Relaxed structures: amorphous Sn60Ga35In5 oxide

A learned potential made each cell by melting and quenching, and DFT then relaxed it at 0 K.

A cell of the glass, with its volume free (Ga12In2O63Sn21), relaxed in r2SCAN+rVV10:
98
Lattice="10.5885 0 0 0 10.5885 0 0 0 10.5885" pbc="T T T"
Sn 9.629 3.946 0.382
O 2.868 6.129 0.417
O 5.598 5.204 0.526
O 2.324 8.603 0.678
O 5.655 2.166 0.798
O 5.049 7.764 0.764
O 3.744 0.231 0.892
O 0.813 4.768 0.997
O 8.769 5.657 1.142
O 6.386 10.079 1.25
Ga 3.619 2.421 1.331
Sn 7.585 1.384 1.376
O 1.719 1.835 1.498
Sn 1.348 6.869 1.632
Sn 4.357 5.931 1.844
Sn 1.764 10.291 1.754
O 9.338 2.62 1.948
Sn 6.7 8.255 2.065
O 3.602 4.175 2.34
O 0.546 8.603 2.363
Sn 4.91 0.24 2.727
Ga 9.085 6.099 2.926
O 8.467 7.872 2.921
O 6.032 6.513 2.967
O 3.069 6.934 2.972
O 8.506 10.575 2.968
O 6.522 1.509 3.114
Sn 0.407 2.239 3.055
O 3.855 1.863 3.162
O 3.172 9.86 3.208
O 0.549 0.289 3.305
O 0.321 6.069 3.313
O 5.573 9.071 3.592
Sn 9.898 9.257 3.781
O 1.452 3.471 4.075
O 8.229 5.151 4.237
Sn 3.415 3.576 4.293
Sn 3.726 8.317 4.366
Sn 7.713 0.851 4.663
O 5.281 4.331 4.731
O 9.774 2.213 4.836
O 1.801 8.142 4.928
Sn 6.48 6.132 4.954
Sn 0.95 6.32 5.316
O 9.933 7.756 5.27
O 7.461 2.646 5.517
Ga 8.936 3.856 5.522
O 9.168 10.225 5.536
O 2.642 5.12 5.581
O 4.68 6.882 5.571
O 6.136 0.399 5.726
O 1.478 0.174 5.921
O 7.153 7.903 5.919
O 3.92 2.416 6.006
O 3.866 9.262 6.194
Ga 0.149 1.3 6.27
O 10.208 5.152 6.304
Sn 5.787 3.233 6.408
O 6.978 5.011 6.536
Sn 1.924 9.107 6.83
O 1.06 2.853 6.863
Sn 8.929 8.554 6.874
In 5.804 9.342 6.906
Sn 3.624 6.069 7.201
O 1.88 7.031 7.188
O 8.919 3.477 7.508
Sn 2.88 2.855 7.7
O 4.47 4.275 7.756
Ga 8.201 5.265 7.916
O 0.098 8.887 7.889
O 10.052 0.942 7.98
Ga 0.158 4.107 7.954
O 7.725 9.813 7.967
O 8.531 7.1 8.238
O 6.225 2.385 8.258
In 8.216 1.665 8.537
O 1.976 4.649 8.475
O 4.668 7.143 8.596
O 2.52 1.258 8.747
O 2.517 9.151 8.788
O 6.851 5.166 9.148
O 5.455 9.727 9.082
Ga 0.78 1.207 9.34
O 9.666 5.152 9.28
Ga 0.868 8.829 9.647
O 0.259 2.941 9.682
Ga 7.172 9.61 9.792
Ga 5.908 6.616 9.869
Sn 5.841 3.547 9.951
Ga 9.058 6.792 10.099
O 3.63 3.334 10.248
Sn 3.938 9.166 10.201
O 8.251 0.419 10.315
Ga 2.182 4.539 10.334
O 7.906 2.969 10.41
O 0.116 7.423 10.559
O 7.46 7.84 10.555
O 0.571 10.442 10.571

A cell of the glass, with its volume free (Ga12In2O63Sn21), relaxed in r2SCAN+rVV10:
98
Lattice="10.6466 0 0 0 10.6466 0 0 0 10.6466" pbc="T T T"
Sn 0.764 0.062 0.011
O 8.615 6.094 0.175
O 3.596 3.495 0.344
O 3.155 6.195 0.28
Sn 10.606 7.516 0.365
O 6.954 8.629 0.378
Sn 4.119 1.469 0.503
Sn 1.474 3.195 0.505
O 2.19 1.256 0.974
O 5.867 5.598 0.986
Ga 3.282 8.747 0.98
O 1.447 9.06 0.956
O 7.414 2.985 1.114
O 10.244 3.019 1.338
O 4.402 10.222 1.502
Sn 7.368 6.902 1.612
Sn 8.809 1.565 1.687
Ga 6.156 9.699 1.671
O 10.412 0.321 1.924
O 0.732 6.461 1.864
O 9.149 7.776 2.015
O 5.006 2.212 2.159
Sn 2.671 5.81 2.219
Sn 6.045 4.011 2.317
O 7.273 0.364 2.403
O 1.741 4.01 2.361
O 3.287 7.736 2.575
O 6.264 8.202 2.828
Ga 10.552 3.668 3.044
O 4.36 4.917 3.102
O 7.394 5.393 3.051
Ga 10.106 7.016 3.403
Ga 6.015 1.286 3.455
O 8.969 2.502 3.451
Ga 0.557 10.364 3.474
O 0.485 8.501 3.841
O 10.307 5.251 4.011
O 2.367 10.314 3.976
O 6.249 3 4.154
O 2.322 6.167 4.434
Sn 2.358 8.225 4.416
O 5.324 10.563 4.392
Ga 5.748 8.466 4.611
O 0.488 3.017 4.777
Ga 4.265 5.072 4.924
O 8.939 7.174 4.92
O 10.343 0.312 4.997
In 7.59 5.523 5.114
O 5.474 6.585 5.273
O 4.029 8.673 5.291
Sn 9.4 2.089 5.368
Sn 1.042 4.813 5.528
Sn 3.671 0.096 5.57
O 7.594 1.053 5.605
O 2.936 4.087 5.733
O 8.23 3.648 5.939
O 7.015 8.617 5.894
O 4.555 1.886 6.201
Sn 6.42 2.732 6.205
O 5.498 4.525 6.398
O 1.66 8.997 6.426
O 2.134 1.169 6.458
Ga 7.664 10.132 6.546
O 0.351 6.235 6.822
Sn 0.509 0.005 6.91
Sn 9.331 7.459 6.864
O 7.97 5.947 7.12
O 9.411 9.513 7.121
Ga 5.084 6.34 7.175
O 9.965 1.649 7.31
Sn 3.062 2.78 7.384
O 1.126 3.747 7.417
O 4.188 10.024 7.43
O 3.325 6.948 7.526
O 6.503 1.884 7.99
Sn 2.723 8.752 8.262
O 6.867 10.042 8.252
O 3.542 4.504 8.421
Ga 5.226 0.486 8.51
In 1.75 5.687 8.527
Ga 10.426 3.092 8.6
O 1.33 10.206 8.741
O 8.632 7.629 8.784
O 5.784 6.477 8.871
O 3.72 1.624 8.982
O 8.719 3.706 8.978
Sn 7.718 5.613 9.083
O 1.045 7.465 9.289
O 6.273 4.115 9.482
Sn 8.117 9.44 9.614
O 0.569 1.886 9.78
Sn 7.292 2.416 9.764
O 0.69 4.501 9.865
O 3.803 8.975 9.893
Sn 4.599 5.1 10.058
O 5.857 0.92 10.3
O 8.528 0.873 10.349
O 9.889 9.332 10.419
